Relaxed surfaces of SrCa2Ti2O7 (Cmc21)

Miller indices refer to the conventional cell with roughly a = 19.5 Å, b = 5.4 Å, c = 5.4 Å. A slab's termination, or an adsorbate's site, needn't be the most stable one. Unless it was free, the lattice is the bulk crystal's, which may come from another functional.

A (100) slab with CO added as an adsorbate (1 C, 4 Ca, 15 O, 2 Sr and 4 Ti atoms), relaxed in r2SCAN with the first 14 atoms held:
26
Lattice="5.4716 0 0 0 5.523 0 0 0 23.1612" pbc="T T F"
O 5.322 1.721 6.468
O 2.587 3.802 6.468
Ca 2.957 1.53 6.729
Ca 0.221 3.993 6.729
O 1.548 0.182 8.123
O 4.284 5.341 8.123
Ti 0.073 1.373 8.311
Ti 2.808 4.149 8.311
O 3.934 2.618 8.541
O 1.198 2.905 8.541
O 5.469 1.133 10.331
Sr 2.675 1.397 10.331
Sr 5.411 4.126 10.331
O 2.733 4.39 10.331
O 3.925 2.631 12.065
O 1.242 2.894 12.108
Ti 2.784 4.129 12.208
Ti 0.069 1.426 12.412
O 1.508 0.113 12.59
O 4.208 5.332 12.569
Ca 2.978 1.398 14.054
O 5.307 1.797 14.154
Ca 0.172 4.202 14.234
O 2.589 3.602 14.306
C 3.091 4.538 15.166
O 2.178 5.285 15.607

A (100) slab with CO added as an adsorbate (1 C, 4 Ca, 15 O, 2 Sr and 4 Ti atoms), relaxed in r2SCAN with the first 14 atoms held:
26
Lattice="5.4716 0 0 0 5.523 0 0 0 23.1612" pbc="T T F"
O 5.322 1.721 6.468
O 2.587 3.802 6.468
Ca 2.957 1.53 6.729
Ca 0.221 3.993 6.729
O 1.548 0.182 8.123
O 4.284 5.341 8.123
Ti 0.073 1.373 8.311
Ti 2.808 4.149 8.311
O 3.934 2.618 8.541
O 1.198 2.905 8.541
O 5.469 1.133 10.331
Sr 2.675 1.397 10.331
Sr 5.411 4.126 10.331
O 2.733 4.39 10.331
O 3.946 2.623 12.118
O 1.203 2.9 12.117
Ti 0.073 1.374 12.332
Ti 2.803 4.148 12.356
O 1.541 0.183 12.547
O 4.276 5.353 12.532
Ca 2.971 1.529 13.938
Ca 0.194 3.997 13.951
O 5.317 1.723 14.2
O 2.604 3.797 14.184
C 0.797 0.246 15.944
O 1.492 0.952 16.498

A (100) slab (4 Ca, 14 O, 2 Sr and 4 Ti atoms), relaxed in r2SCAN with the first 14 atoms held:
24
Lattice="5.4716 0 0 0 5.523 0 0 0 23.1612" pbc="T T F"
O 5.322 1.721 6.468
O 2.587 3.802 6.468
Ca 2.957 1.53 6.729
Ca 0.221 3.993 6.729
O 1.548 0.182 8.123
O 4.284 5.341 8.123
Ti 0.073 1.373 8.311
Ti 2.808 4.149 8.311
O 3.934 2.618 8.541
O 1.198 2.905 8.541
O 5.469 1.133 10.331
Sr 2.675 1.397 10.331
Sr 5.411 4.126 10.331
O 2.733 4.39 10.331
O 3.938 2.619 12.118
O 1.202 2.903 12.118
Ti 0.073 1.374 12.348
Ti 2.809 4.148 12.349
O 1.548 0.18 12.538
O 4.283 5.342 12.537
Ca 2.959 1.528 13.93
Ca 0.223 3.994 13.929
O 5.325 1.721 14.192
O 2.591 3.802 14.191
